Relaxed structures from a DFT study of an adlayer of CH on N-terminated ε-TaN(10-11)

They can include metastable forms and reference structures, such as a clean host or a free molecule. Learned potentials proposed many of the starting structures, and made any amorphous part.

A slab (C6H6N48Ta48), relaxed in rev-vdW-DF2 with the first 56 atoms held:
108
Lattice="10.7408 0 0 0 10.4199 0 0 0 25" pbc="T T F"
N 3.712 1.023 6
N 9.083 3.628 6
N 3.712 6.233 6
N 9.083 8.838 6
Ta 5.541 0 6.553
Ta 0.17 2.605 6.553
Ta 5.541 5.21 6.553
Ta 0.17 7.815 6.553
Ta 2.224 0 6.961
N 7.594 0.559 6.961
Ta 7.594 2.605 6.961
N 2.224 3.164 6.961
Ta 2.224 5.21 6.961
N 7.594 5.769 6.961
Ta 7.594 7.815 6.961
N 2.224 8.374 6.961
Ta 9.648 0 7.369
Ta 4.277 2.605 7.369
Ta 9.648 5.21 7.369
Ta 4.277 7.815 7.369
N 0.735 1.023 7.922
N 6.106 3.628 7.922
N 0.735 6.233 7.922
N 6.106 8.838 7.922
N 5.292 1.023 8.447
N 10.662 3.628 8.447
N 5.292 6.233 8.447
N 10.662 8.838 8.447
Ta 7.12 0 9
Ta 1.75 2.605 9
Ta 7.12 5.21 9
Ta 1.75 7.815 9
Ta 3.803 0 9.408
N 9.174 0.559 9.408
Ta 9.174 2.605 9.408
N 3.803 3.164 9.408
Ta 3.803 5.21 9.408
N 9.174 5.769 9.408
Ta 9.174 7.815 9.408
N 3.803 8.374 9.408
Ta 0.486 0 9.816
Ta 5.857 2.605 9.816
Ta 0.486 5.21 9.816
Ta 5.857 7.815 9.816
N 2.315 1.023 10.369
N 7.685 3.628 10.369
N 2.315 6.233 10.369
N 7.685 8.838 10.369
N 6.872 1.023 10.894
N 1.501 3.628 10.894
N 6.872 6.233 10.894
N 1.501 8.838 10.894
Ta 8.7 0 11.447
Ta 3.33 2.605 11.447
Ta 8.7 5.21 11.447
Ta 3.33 7.815 11.447
N 0.014 0.561 11.885
Ta 0.015 2.607 11.867
N 5.38 3.154 11.866
Ta 5.386 5.196 11.851
N 0.013 5.764 11.866
Ta 0.004 7.808 11.874
N 5.392 8.384 11.874
Ta 5.383 10.415 11.861
Ta 2.076 5.224 12.25
Ta 7.426 2.618 12.257
Ta 7.439 7.829 12.266
Ta 2.06 10.411 12.266
N 9.286 3.626 12.827
N 3.93 6.244 12.799
N 9.26 8.841 12.828
N 3.896 1.011 12.852
N 8.394 1.041 13.243
N 8.421 6.227 13.247
N 3.055 3.637 13.258
N 3.058 8.835 13.256
Ta 4.942 2.558 13.977
Ta 10.342 5.163 13.98
Ta 4.952 7.754 13.978
Ta 10.209 10.372 13.966
N 1.491 0.583 14.301
N 6.966 3.179 14.321
Ta 6.942 5.223 14.344
N 1.63 5.756 14.279
N 7.006 8.38 14.34
Ta 6.95 0.01 14.364
Ta 1.553 7.803 14.358
Ta 1.653 2.646 14.491
Ta 8.989 2.548 14.686
Ta 3.646 5.139 14.675
Ta 9.068 7.609 14.727
Ta 3.617 10.317 14.732
N 5.34 0.859 15.163
N 10.727 3.484 15.179
N 5.351 6.102 15.166
N 10.713 8.911 15.252
C 8.706 5.559 15.545
C 3.414 8.266 15.546
C 8.774 0.597 15.576
C 3.615 3.263 15.595
C 1.979 0.806 15.695
C 10.712 7.788 16.078
H 1.27 0.509 16.479
H 8.95 0.319 16.631
H 3.868 2.859 16.587
H 8.895 5.22 16.577
H 3.566 8.002 16.608
H 0.22 7.857 17.145

A slab (C8H8N48Ta48), relaxed in rev-vdW-DF2 with the first 56 atoms held:
112
Lattice="10.7408 0 0 0 10.4199 0 0 0 25" pbc="T T F"
N 3.712 1.023 6
N 9.083 3.628 6
N 3.712 6.233 6
N 9.083 8.838 6
Ta 5.541 0 6.553
Ta 0.17 2.605 6.553
Ta 5.541 5.21 6.553
Ta 0.17 7.815 6.553
Ta 2.224 0 6.961
N 7.594 0.559 6.961
Ta 7.594 2.605 6.961
N 2.224 3.164 6.961
Ta 2.224 5.21 6.961
N 7.594 5.769 6.961
Ta 7.594 7.815 6.961
N 2.224 8.374 6.961
Ta 9.648 0 7.369
Ta 4.277 2.605 7.369
Ta 9.648 5.21 7.369
Ta 4.277 7.815 7.369
N 0.735 1.023 7.922
N 6.106 3.628 7.922
N 0.735 6.233 7.922
N 6.106 8.838 7.922
N 5.292 1.023 8.447
N 10.662 3.628 8.447
N 5.292 6.233 8.447
N 10.662 8.838 8.447
Ta 7.12 0 9
Ta 1.75 2.605 9
Ta 7.12 5.21 9
Ta 1.75 7.815 9
Ta 3.803 0 9.408
N 9.174 0.559 9.408
Ta 9.174 2.605 9.408
N 3.803 3.164 9.408
Ta 3.803 5.21 9.408
N 9.174 5.769 9.408
Ta 9.174 7.815 9.408
N 3.803 8.374 9.408
Ta 0.486 0 9.816
Ta 5.857 2.605 9.816
Ta 0.486 5.21 9.816
Ta 5.857 7.815 9.816
N 2.315 1.023 10.369
N 7.685 3.628 10.369
N 2.315 6.233 10.369
N 7.685 8.838 10.369
N 6.872 1.023 10.894
N 1.501 3.628 10.894
N 6.872 6.233 10.894
N 1.501 8.838 10.894
Ta 8.7 0 11.447
Ta 3.33 2.605 11.447
Ta 8.7 5.21 11.447
Ta 3.33 7.815 11.447
Ta 0.019 2.588 11.848
N 0.009 0.55 11.868
N 5.389 3.153 11.858
Ta 5.374 5.2 11.867
N 0.018 5.771 11.864
Ta 10.739 7.814 11.881
N 5.387 8.38 11.881
Ta 5.38 10.414 11.882
Ta 7.448 2.628 12.244
Ta 2.074 5.224 12.248
Ta 2.055 0.012 12.261
Ta 7.444 7.812 12.274
N 3.904 1.025 12.841
N 9.303 3.632 12.797
N 3.891 6.234 12.809
N 9.257 8.85 12.877
N 3.059 3.621 13.241
N 8.432 1.051 13.255
N 8.442 6.226 13.269
N 3.041 8.85 13.259
Ta 4.935 2.581 13.983
Ta 10.353 5.138 13.977
Ta 4.815 7.757 13.981
Ta 10.268 10.411 14.001
N 6.985 3.183 14.244
N 1.594 0.588 14.309
Ta 1.586 2.619 14.349
Ta 6.907 5.205 14.345
N 1.639 5.724 14.277
N 6.821 8.366 14.264
Ta 7.017 0.047 14.442
Ta 1.54 7.802 14.356
Ta 8.989 2.596 14.681
Ta 3.666 5.037 14.715
Ta 3.624 10.311 14.733
Ta 9.104 7.593 14.804
N 10.734 3.5 15.169
N 5.414 1.152 15.327
N 5.344 6.319 15.28
N 10.723 8.919 15.269
C 8.712 5.512 15.543
C 8.88 0.716 15.6
C 3.351 2.988 15.553
C 3.32 8.287 15.569
C 7.358 8.565 15.589
C 5.199 0.086 16.148
C 5.269 5.194 16.088
C 0.042 7.766 16.073
H 6.71 8.244 16.414
H 9.093 0.371 16.625
H 3.548 2.688 16.594
H 8.91 5.184 16.578
H 3.533 7.998 16.612
H 5.599 5.208 17.133
H 0.301 7.811 17.138
H 5.588 0.063 17.174

A slab (C8H8N48Ta48), relaxed in rev-vdW-DF2 with the first 56 atoms held:
112
Lattice="10.7408 0 0 0 10.4199 0 0 0 25" pbc="T T F"
N 3.712 1.023 6
N 9.083 3.628 6
N 3.712 6.233 6
N 9.083 8.838 6
Ta 5.541 0 6.553
Ta 0.17 2.605 6.553
Ta 5.541 5.21 6.553
Ta 0.17 7.815 6.553
Ta 2.224 0 6.961
N 7.594 0.559 6.961
Ta 7.594 2.605 6.961
N 2.224 3.164 6.961
Ta 2.224 5.21 6.961
N 7.594 5.769 6.961
Ta 7.594 7.815 6.961
N 2.224 8.374 6.961
Ta 9.648 0 7.369
Ta 4.277 2.605 7.369
Ta 9.648 5.21 7.369
Ta 4.277 7.815 7.369
N 0.735 1.023 7.922
N 6.106 3.628 7.922
N 0.735 6.233 7.922
N 6.106 8.838 7.922
N 5.292 1.023 8.447
N 10.662 3.628 8.447
N 5.292 6.233 8.447
N 10.662 8.838 8.447
Ta 7.12 0 9
Ta 1.75 2.605 9
Ta 7.12 5.21 9
Ta 1.75 7.815 9
Ta 3.803 0 9.408
N 9.174 0.559 9.408
Ta 9.174 2.605 9.408
N 3.803 3.164 9.408
Ta 3.803 5.21 9.408
N 9.174 5.769 9.408
Ta 9.174 7.815 9.408
N 3.803 8.374 9.408
Ta 0.486 0 9.816
Ta 5.857 2.605 9.816
Ta 0.486 5.21 9.816
Ta 5.857 7.815 9.816
N 2.315 1.023 10.369
N 7.685 3.628 10.369
N 2.315 6.233 10.369
N 7.685 8.838 10.369
N 6.872 1.023 10.894
N 1.501 3.628 10.894
N 6.872 6.233 10.894
N 1.501 8.838 10.894
Ta 8.7 0 11.447
Ta 3.33 2.605 11.447
Ta 8.7 5.21 11.447
Ta 3.33 7.815 11.447
Ta 0.019 2.588 11.849
N 0.009 0.55 11.868
N 5.389 3.153 11.858
Ta 5.374 5.2 11.867
N 0.018 5.771 11.865
Ta 10.739 7.813 11.88
N 5.387 8.38 11.881
Ta 5.38 10.414 11.882
Ta 7.449 2.628 12.244
Ta 2.074 5.224 12.248
Ta 2.055 0.012 12.261
Ta 7.444 7.812 12.274
N 3.904 1.025 12.841
N 9.303 3.632 12.797
N 3.892 6.234 12.81
N 9.257 8.85 12.876
N 3.059 3.621 13.242
N 8.433 1.051 13.255
N 8.442 6.225 13.268
N 3.04 8.85 13.259
Ta 4.936 2.581 13.983
Ta 10.353 5.138 13.978
Ta 4.815 7.756 13.981
Ta 10.269 10.412 14.001
N 6.985 3.184 14.244
N 1.594 0.588 14.308
Ta 1.585 2.619 14.349
Ta 6.907 5.206 14.345
N 1.639 5.723 14.277
N 6.822 8.365 14.264
Ta 7.018 0.045 14.44
Ta 1.539 7.801 14.357
Ta 8.989 2.596 14.682
Ta 3.666 5.036 14.715
Ta 3.624 10.31 14.733
Ta 9.103 7.594 14.802
N 10.733 3.499 15.17
N 5.415 1.15 15.325
N 5.344 6.319 15.282
N 10.722 8.919 15.268
C 8.711 5.514 15.543
C 8.879 0.715 15.6
C 3.353 2.987 15.552
C 3.319 8.286 15.569
C 7.358 8.565 15.59
C 5.2 0.083 16.146
C 5.27 5.193 16.088
C 0.042 7.767 16.073
H 6.71 8.247 16.415
H 9.093 0.368 16.624
H 3.55 2.684 16.593
H 8.909 5.187 16.578
H 3.53 7.997 16.613
H 5.601 5.205 17.133
H 0.297 7.817 17.139
H 5.592 0.055 17.169

A slab (C8H8N48Ta48), relaxed in rev-vdW-DF2 with the first 56 atoms held:
112
Lattice="10.7408 0 0 0 10.4199 0 0 0 25" pbc="T T F"
N 3.712 1.023 6
N 9.083 3.628 6
N 3.712 6.233 6
N 9.083 8.838 6
Ta 5.541 0 6.553
Ta 0.17 2.605 6.553
Ta 5.541 5.21 6.553
Ta 0.17 7.815 6.553
Ta 2.224 0 6.961
N 7.594 0.559 6.961
Ta 7.594 2.605 6.961
N 2.224 3.164 6.961
Ta 2.224 5.21 6.961
N 7.594 5.769 6.961
Ta 7.594 7.815 6.961
N 2.224 8.374 6.961
Ta 9.648 0 7.369
Ta 4.277 2.605 7.369
Ta 9.648 5.21 7.369
Ta 4.277 7.815 7.369
N 0.735 1.023 7.922
N 6.106 3.628 7.922
N 0.735 6.233 7.922
N 6.106 8.838 7.922
N 5.292 1.023 8.447
N 10.662 3.628 8.447
N 5.292 6.233 8.447
N 10.662 8.838 8.447
Ta 7.12 0 9
Ta 1.75 2.605 9
Ta 7.12 5.21 9
Ta 1.75 7.815 9
Ta 3.803 0 9.408
N 9.174 0.559 9.408
Ta 9.174 2.605 9.408
N 3.803 3.164 9.408
Ta 3.803 5.21 9.408
N 9.174 5.769 9.408
Ta 9.174 7.815 9.408
N 3.803 8.374 9.408
Ta 0.486 0 9.816
Ta 5.857 2.605 9.816
Ta 0.486 5.21 9.816
Ta 5.857 7.815 9.816
N 2.315 1.023 10.369
N 7.685 3.628 10.369
N 2.315 6.233 10.369
N 7.685 8.838 10.369
N 6.872 1.023 10.894
N 1.501 3.628 10.894
N 6.872 6.233 10.894
N 1.501 8.838 10.894
Ta 8.7 0 11.447
Ta 3.33 2.605 11.447
Ta 8.7 5.21 11.447
Ta 3.33 7.815 11.447
N 0.014 0.556 11.864
Ta 0.004 2.596 11.87
N 5.385 3.161 11.864
Ta 5.375 5.201 11.869
N 0.014 5.766 11.864
Ta 0.005 7.805 11.87
N 5.385 8.371 11.863
Ta 5.375 10.411 11.87
Ta 2.073 0.016 12.258
Ta 7.443 2.621 12.258
Ta 2.073 5.226 12.258
Ta 7.444 7.831 12.258
N 3.912 1.036 12.825
N 9.283 3.64 12.826
N 3.913 6.246 12.825
N 9.283 8.851 12.826
N 8.418 1.015 13.253
N 3.047 3.62 13.253
N 8.418 6.225 13.253
N 3.047 8.831 13.253
Ta 4.911 2.576 14.006
Ta 10.282 5.181 14.006
Ta 4.911 7.786 14.006
Ta 10.282 10.391 14.006
N 1.621 0.557 14.269
N 6.991 3.162 14.269
N 1.621 5.766 14.269
N 6.992 8.371 14.268
Ta 1.555 2.593 14.367
Ta 6.926 5.199 14.368
Ta 1.555 7.803 14.367
Ta 6.926 10.408 14.368
Ta 9.022 2.451 14.724
Ta 3.652 5.056 14.723
Ta 9.023 7.661 14.724
Ta 3.652 10.266 14.723
N 5.354 1.121 15.297
N 10.726 3.725 15.297
N 5.354 6.331 15.297
N 10.725 8.936 15.296
C 8.681 0.419 15.567
C 3.31 3.024 15.567
C 8.681 5.628 15.567
C 3.311 8.233 15.566
C 5.245 0.01 16.106
C 10.615 2.614 16.106
C 5.244 5.221 16.108
C 10.618 7.824 16.105
H 8.887 0.111 16.605
H 3.514 2.717 16.606
H 8.888 5.32 16.605
H 3.515 7.926 16.605
H 5.609 0.009 17.14
H 0.242 2.61 17.139
H 5.608 5.222 17.142
H 0.244 7.822 17.138

A slab (C10H10N48Ta48), relaxed in rev-vdW-DF2 with the first 56 atoms held:
116
Lattice="10.7408 0 0 0 10.4199 0 0 0 25" pbc="T T F"
N 3.712 1.023 6
N 9.083 3.628 6
N 3.712 6.233 6
N 9.083 8.838 6
Ta 5.541 0 6.553
Ta 0.17 2.605 6.553
Ta 5.541 5.21 6.553
Ta 0.17 7.815 6.553
Ta 2.224 0 6.961
N 7.594 0.559 6.961
Ta 7.594 2.605 6.961
N 2.224 3.164 6.961
Ta 2.224 5.21 6.961
N 7.594 5.769 6.961
Ta 7.594 7.815 6.961
N 2.224 8.374 6.961
Ta 9.648 0 7.369
Ta 4.277 2.605 7.369
Ta 9.648 5.21 7.369
Ta 4.277 7.815 7.369
N 0.735 1.023 7.922
N 6.106 3.628 7.922
N 0.735 6.233 7.922
N 6.106 8.838 7.922
N 5.292 1.023 8.447
N 10.662 3.628 8.447
N 5.292 6.233 8.447
N 10.662 8.838 8.447
Ta 7.12 0 9
Ta 1.75 2.605 9
Ta 7.12 5.21 9
Ta 1.75 7.815 9
Ta 3.803 0 9.408
N 9.174 0.559 9.408
Ta 9.174 2.605 9.408
N 3.803 3.164 9.408
Ta 3.803 5.21 9.408
N 9.174 5.769 9.408
Ta 9.174 7.815 9.408
N 3.803 8.374 9.408
Ta 0.486 0 9.816
Ta 5.857 2.605 9.816
Ta 0.486 5.21 9.816
Ta 5.857 7.815 9.816
N 2.315 1.023 10.369
N 7.685 3.628 10.369
N 2.315 6.233 10.369
N 7.685 8.838 10.369
N 6.872 1.023 10.894
N 1.501 3.628 10.894
N 6.872 6.233 10.894
N 1.501 8.838 10.894
Ta 8.7 0 11.447
Ta 3.33 2.605 11.447
Ta 8.7 5.21 11.447
Ta 3.33 7.815 11.447
N 0.027 5.785 11.839
N 0.009 0.549 11.864
Ta 0.019 2.587 11.869
N 5.392 3.161 11.854
Ta 5.374 5.199 11.863
Ta 10.74 7.829 11.885
N 5.381 8.363 11.883
Ta 5.389 10.402 11.874
Ta 7.46 2.635 12.244
Ta 2.069 0.003 12.251
Ta 2.079 5.22 12.26
Ta 7.428 7.811 12.27
N 3.918 1.021 12.824
N 9.307 3.645 12.833
N 3.888 6.209 12.835
N 9.241 8.85 12.876
N 3.072 8.86 13.247
N 8.447 1.047 13.263
N 3.059 3.624 13.27
N 8.413 6.249 13.26
Ta 10.275 5.253 13.873
Ta 4.979 2.532 13.97
Ta 4.796 7.73 14
Ta 10.252 10.416 14.003
N 6.994 3.177 14.239
N 1.607 0.494 14.289
Ta 1.649 2.509 14.346
N 6.817 8.324 14.284
Ta 7.029 0.003 14.425
Ta 6.904 5.189 14.36
N 1.602 5.881 14.359
Ta 1.511 7.969 14.364
Ta 8.964 2.526 14.736
Ta 3.661 10.342 14.728
Ta 3.651 4.946 14.799
Ta 9.042 7.65 14.789
N 5.486 1.128 15.326
N 0.538 4.116 15.35
N 5.288 6.273 15.283
N 10.669 8.976 15.311
C 3.432 2.723 15.52
C 8.767 5.513 15.517
C 8.811 0.675 15.635
C 1.563 5.089 15.616
C 3.32 8.337 15.568
C 7.307 8.543 15.637
C 0.045 2.95 15.944
C 5.372 5.115 16.069
C 0.022 7.805 16.074
C 5.229 0.087 16.156
H 6.626 8.231 16.438
H 1.403 5.697 16.521
H 8.982 0.281 16.648
H 3.641 2.404 16.553
H 9.013 5.231 16.557
H 3.511 8.07 16.621
H 0.396 2.696 16.956
H 5.614 5.175 17.139
H 5.637 0.046 17.172
H 0.165 7.864 17.163

A slab (C10H10N48Ta48), relaxed in rev-vdW-DF2 with the first 56 atoms held:
116
Lattice="10.7408 0 0 0 10.4199 0 0 0 25" pbc="T T F"
N 3.712 1.023 6
N 9.083 3.628 6
N 3.712 6.233 6
N 9.083 8.838 6
Ta 5.541 0 6.553
Ta 0.17 2.605 6.553
Ta 5.541 5.21 6.553
Ta 0.17 7.815 6.553
Ta 2.224 0 6.961
N 7.594 0.559 6.961
Ta 7.594 2.605 6.961
N 2.224 3.164 6.961
Ta 2.224 5.21 6.961
N 7.594 5.769 6.961
Ta 7.594 7.815 6.961
N 2.224 8.374 6.961
Ta 9.648 0 7.369
Ta 4.277 2.605 7.369
Ta 9.648 5.21 7.369
Ta 4.277 7.815 7.369
N 0.735 1.023 7.922
N 6.106 3.628 7.922
N 0.735 6.233 7.922
N 6.106 8.838 7.922
N 5.292 1.023 8.447
N 10.662 3.628 8.447
N 5.292 6.233 8.447
N 10.662 8.838 8.447
Ta 7.12 0 9
Ta 1.75 2.605 9
Ta 7.12 5.21 9
Ta 1.75 7.815 9
Ta 3.803 0 9.408
N 9.174 0.559 9.408
Ta 9.174 2.605 9.408
N 3.803 3.164 9.408
Ta 3.803 5.21 9.408
N 9.174 5.769 9.408
Ta 9.174 7.815 9.408
N 3.803 8.374 9.408
Ta 0.486 0 9.816
Ta 5.857 2.605 9.816
Ta 0.486 5.21 9.816
Ta 5.857 7.815 9.816
N 2.315 1.023 10.369
N 7.685 3.628 10.369
N 2.315 6.233 10.369
N 7.685 8.838 10.369
N 6.872 1.023 10.894
N 1.501 3.628 10.894
N 6.872 6.233 10.894
N 1.501 8.838 10.894
Ta 8.7 0 11.447
Ta 3.33 2.605 11.447
Ta 8.7 5.21 11.447
Ta 3.33 7.815 11.447
N 0.019 0.563 11.889
Ta 0.026 2.608 11.892
N 5.392 3.158 11.861
Ta 5.388 5.201 11.864
N 0.018 5.763 11.857
Ta 0.004 7.81 11.875
N 5.396 8.38 11.873
Ta 5.384 10.416 11.883
Ta 7.442 2.625 12.245
Ta 2.069 5.218 12.234
Ta 7.438 7.816 12.27
Ta 2.065 10.411 12.269
N 9.284 3.641 12.816
N 3.895 6.225 12.796
N 3.897 1.017 12.867
N 9.243 8.835 12.863
N 8.412 1.043 13.264
N 3.09 3.622 13.267
N 8.465 6.244 13.25
N 3.08 8.84 13.263
Ta 10.345 5.18 13.937
Ta 4.848 7.732 13.936
Ta 4.932 2.587 13.97
Ta 10.201 10.391 13.978
N 1.513 0.564 14.316
N 6.975 3.226 14.278
Ta 7.006 5.221 14.315
N 1.596 5.737 14.268
Ta 1.536 7.808 14.334
N 6.834 8.308 14.31
Ta 7.008 0.009 14.42
Ta 1.745 2.617 14.452
Ta 8.948 2.613 14.717
Ta 3.562 5.177 14.705
Ta 9.107 7.633 14.773
Ta 3.685 10.273 14.766
N 5.442 1.154 15.314
N 10.737 8.927 15.255
N 0.085 3.531 15.374
N 5.402 6.126 15.357
C 8.741 5.5 15.525
C 3.384 8.162 15.536
C 8.918 0.692 15.608
C 3.637 3.259 15.614
C 7.37 8.554 15.636
C 2.041 0.815 15.685
C 0.081 7.769 16.048
C 5.277 0.084 16.145
C 10.151 2.997 16.404
C 4.752 5.574 16.4
H 1.368 0.534 16.507
H 6.715 8.257 16.465
H 9.109 0.332 16.631
H 3.842 2.903 16.633
H 8.907 5.199 16.571
H 3.579 7.887 16.585
H 0.257 7.824 17.131
H 5.674 0.083 17.168
H 10.665 2.664 17.315
H 5.3 5.184 17.27

A slab (C10H10N48Ta48), relaxed in rev-vdW-DF2 with the first 56 atoms held:
116
Lattice="10.7408 0 0 0 10.4199 0 0 0 25" pbc="T T F"
N 3.712 1.023 6
N 9.083 3.628 6
N 3.712 6.233 6
N 9.083 8.838 6
Ta 5.541 0 6.553
Ta 0.17 2.605 6.553
Ta 5.541 5.21 6.553
Ta 0.17 7.815 6.553
Ta 2.224 0 6.961
N 7.594 0.559 6.961
Ta 7.594 2.605 6.961
N 2.224 3.164 6.961
Ta 2.224 5.21 6.961
N 7.594 5.769 6.961
Ta 7.594 7.815 6.961
N 2.224 8.374 6.961
Ta 9.648 0 7.369
Ta 4.277 2.605 7.369
Ta 9.648 5.21 7.369
Ta 4.277 7.815 7.369
N 0.735 1.023 7.922
N 6.106 3.628 7.922
N 0.735 6.233 7.922
N 6.106 8.838 7.922
N 5.292 1.023 8.447
N 10.662 3.628 8.447
N 5.292 6.233 8.447
N 10.662 8.838 8.447
Ta 7.12 0 9
Ta 1.75 2.605 9
Ta 7.12 5.21 9
Ta 1.75 7.815 9
Ta 3.803 0 9.408
N 9.174 0.559 9.408
Ta 9.174 2.605 9.408
N 3.803 3.164 9.408
Ta 3.803 5.21 9.408
N 9.174 5.769 9.408
Ta 9.174 7.815 9.408
N 3.803 8.374 9.408
Ta 0.486 0 9.816
Ta 5.857 2.605 9.816
Ta 0.486 5.21 9.816
Ta 5.857 7.815 9.816
N 2.315 1.023 10.369
N 7.685 3.628 10.369
N 2.315 6.233 10.369
N 7.685 8.838 10.369
N 6.872 1.023 10.894
N 1.501 3.628 10.894
N 6.872 6.233 10.894
N 1.501 8.838 10.894
Ta 8.7 0 11.447
Ta 3.33 2.605 11.447
Ta 8.7 5.21 11.447
Ta 3.33 7.815 11.447
N 0.017 0.543 11.85
Ta 0.013 2.59 11.862
N 5.397 3.157 11.86
Ta 5.37 5.204 11.881
N 0.019 5.781 11.871
Ta 0.009 7.813 11.876
N 5.385 8.375 11.888
Ta 5.394 10.416 11.885
Ta 2.072 0.028 12.233
Ta 7.447 2.616 12.246
Ta 2.07 5.207 12.27
Ta 7.433 7.807 12.267
N 3.917 1.034 12.814
N 9.269 3.626 12.785
N 3.87 6.231 12.872
N 9.267 8.828 12.867
N 8.479 1.019 13.257
N 3.075 3.626 13.267
N 8.436 6.239 13.265
N 3.05 8.872 13.257
Ta 4.975 2.565 13.935
Ta 10.2 5.128 13.969
Ta 4.823 7.784 13.982
Ta 10.309 10.397 13.978
N 1.601 0.585 14.25
N 6.998 3.104 14.279
Ta 6.914 5.181 14.348
N 1.447 5.773 14.254
N 6.862 8.386 14.296
Ta 7.099 0.027 14.432
Ta 1.531 2.612 14.356
Ta 1.636 7.871 14.419
Ta 3.549 0.031 14.712
Ta 9.052 2.5 14.701
Ta 3.746 4.985 14.791
Ta 9.025 7.679 14.794
N 5.362 6.308 15.248
N 10.733 3.769 15.305
N 0.066 8.984 15.335
N 5.451 0.938 15.377
C 3.373 2.867 15.527
C 8.888 0.56 15.591
C 8.689 5.641 15.569
C 2.006 5.964 15.57
C 3.519 8.507 15.595
C 7.342 8.625 15.676
C 0.023 2.633 16.076
C 5.441 5.154 16.057
C 10.625 7.896 16.148
C 4.804 0.383 16.394
H 1.359 5.664 16.404
H 6.65 8.323 16.473
H 9.137 0.169 16.586
H 3.555 2.599 16.581
H 8.886 5.366 16.619
H 3.702 8.156 16.622
H 5.645 5.215 17.134
H 0.145 2.676 17.166
H 0.305 7.863 17.159
H 5.325 0.065 17.308

A slab (C10H10N48Ta48), relaxed in rev-vdW-DF2 with the first 56 atoms held:
116
Lattice="10.7408 0 0 0 10.4199 0 0 0 25" pbc="T T F"
N 3.712 1.023 6
N 9.083 3.628 6
N 3.712 6.233 6
N 9.083 8.838 6
Ta 5.541 0 6.553
Ta 0.17 2.605 6.553
Ta 5.541 5.21 6.553
Ta 0.17 7.815 6.553
Ta 2.224 0 6.961
N 7.594 0.559 6.961
Ta 7.594 2.605 6.961
N 2.224 3.164 6.961
Ta 2.224 5.21 6.961
N 7.594 5.769 6.961
Ta 7.594 7.815 6.961
N 2.224 8.374 6.961
Ta 9.648 0 7.369
Ta 4.277 2.605 7.369
Ta 9.648 5.21 7.369
Ta 4.277 7.815 7.369
N 0.735 1.023 7.922
N 6.106 3.628 7.922
N 0.735 6.233 7.922
N 6.106 8.838 7.922
N 5.292 1.023 8.447
N 10.662 3.628 8.447
N 5.292 6.233 8.447
N 10.662 8.838 8.447
Ta 7.12 0 9
Ta 1.75 2.605 9
Ta 7.12 5.21 9
Ta 1.75 7.815 9
Ta 3.803 0 9.408
N 9.174 0.559 9.408
Ta 9.174 2.605 9.408
N 3.803 3.164 9.408
Ta 3.803 5.21 9.408
N 9.174 5.769 9.408
Ta 9.174 7.815 9.408
N 3.803 8.374 9.408
Ta 0.486 0 9.816
Ta 5.857 2.605 9.816
Ta 0.486 5.21 9.816
Ta 5.857 7.815 9.816
N 2.315 1.023 10.369
N 7.685 3.628 10.369
N 2.315 6.233 10.369
N 7.685 8.838 10.369
N 6.872 1.023 10.894
N 1.501 3.628 10.894
N 6.872 6.233 10.894
N 1.501 8.838 10.894
Ta 8.7 0 11.447
Ta 3.33 2.605 11.447
Ta 8.7 5.21 11.447
Ta 3.33 7.815 11.447
N 5.383 3.161 11.843
Ta 5.391 10.409 11.84
N 0.027 0.555 11.88
Ta 0.025 2.6 11.882
Ta 5.378 5.204 11.871
N 0.024 5.777 11.873
Ta 0.01 7.808 11.879
N 5.389 8.375 11.884
Ta 7.439 2.613 12.228
Ta 2.079 0.005 12.257
Ta 2.069 5.21 12.27
Ta 7.432 7.807 12.267
N 3.925 1.002 12.821
N 9.265 3.617 12.797
N 3.881 6.23 12.841
N 9.256 8.822 12.871
N 8.415 1.02 13.269
N 3.113 3.643 13.257
N 8.443 6.231 13.269
N 3.068 8.871 13.266
Ta 4.986 2.554 13.93
Ta 10.228 5.128 13.926
Ta 4.838 7.754 13.981
Ta 10.239 10.388 13.96
N 1.525 0.613 14.291
N 6.967 3.144 14.281
N 1.479 5.706 14.314
N 6.856 8.389 14.303
Ta 1.7 2.648 14.401
Ta 6.903 5.204 14.352
Ta 1.65 7.824 14.422
Ta 7.038 0.027 14.482
Ta 8.918 2.581 14.707
Ta 3.624 0.013 14.768
Ta 3.723 5.069 14.759
Ta 9.051 7.654 14.775
N 5.394 0.878 15.163
N 5.362 6.37 15.296
N 0.061 8.956 15.296
N 0.035 3.541 15.375
C 3.555 3.05 15.533
C 8.755 5.549 15.542
C 8.984 0.666 15.611
C 3.51 8.482 15.585
C 1.914 0.839 15.704
C 1.98 5.956 15.657
C 7.41 8.612 15.665
C 5.504 5.237 16.079
C 10.655 7.887 16.137
H 1.196 0.469 16.445
C 10.122 2.994 16.399
H 3.798 2.645 16.525
H 1.313 5.639 16.467
H 6.725 8.394 16.496
H 9.185 0.32 16.635
H 8.947 5.29 16.596
H 3.684 8.168 16.628
H 5.574 5.313 17.172
H 0.324 7.891 17.154
H 10.645 2.672 17.31
